Relaxed point defects in V2N (P-31m)

Each is one defect in a periodic cell, named by the atoms that it adds and removes. Nearby atoms may have rearranged, and its site needn't be the most stable one. Unless it was free, the lattice is the bulk crystal's, which may come from another functional.

Mo in place of one V atom (MoN24V47), relaxed in r2SCAN:
72
Lattice="-9.748 0 0 4.874 -8.442 0 -2.437 4.221 9.0376" pbc="T T T"
N -0.001 -8.44 0.003
N -7.306 -4.219 0.002
N -2.432 -4.219 0.002
V -5.693 -7.013 1.103
V -0.807 -7.016 1.12
V -3.247 -5.631 1.116
V 1.624 -5.64 1.112
V -5.662 -4.22 1.109
V -0.788 -4.218 1.109
V -8.121 -2.806 1.116
V -3.25 -2.798 1.112
V -5.68 -1.422 1.12
V -0.819 -1.425 1.103
Mo -8.122 0.002 1.099
V -3.229 0.002 1.109
N -2.407 -6.999 2.304
N 2.443 -7.034 2.257
N -4.867 -5.626 2.261
N 0.011 -5.624 2.262
N -4.863 -2.815 2.262
N 0.007 -2.811 2.261
N -7.281 -1.439 2.304
N -2.431 -1.404 2.257
V -6.483 -5.643 3.41
V -1.592 -5.624 3.427
V -4.065 -4.219 3.409
V 0.807 -4.219 3.408
V -6.467 -2.815 3.426
V -1.609 -2.794 3.411
V -8.923 -1.424 3.42
V -4.043 -1.419 3.412
V -6.499 0.002 3.427
V -1.634 0.002 3.405
V -8.923 1.429 3.42
V -4.042 1.423 3.413
N -2.433 -4.212 4.525
N 2.44 -4.226 4.524
N -9.747 0.002 4.52
N -4.865 0.002 4.524
V -3.256 -5.638 5.631
V 1.614 -5.642 5.625
V -5.667 -4.221 5.631
V -0.794 -4.217 5.632
V -3.256 -2.796 5.63
V 1.614 -2.8 5.627
V -5.692 -1.42 5.63
V -0.822 -1.416 5.628
V -8.106 0.004 5.632
V -3.23 0 5.631
V -10.568 1.422 5.627
V -5.695 1.421 5.632
N -4.871 -2.812 6.776
N -0.005 -2.806 6.774
N -7.314 -1.399 6.772
N -2.436 -1.404 6.781
N -7.31 1.408 6.781
N -2.44 1.402 6.773
N -9.745 2.813 6.776
N -4.878 2.812 6.775
V -4.071 -4.219 7.92
V 0.771 -4.219 7.914
V -6.499 -2.795 7.9
V -1.619 -2.795 7.931
V -4.054 -1.418 7.928
V 0.818 -1.414 7.924
V -6.517 0.001 7.933
V -1.643 0.003 7.934
V -8.927 1.421 7.928
V -4.057 1.419 7.925
V -6.494 2.8 7.93
V -1.625 2.798 7.901
N 2.39 -4.219 8.989
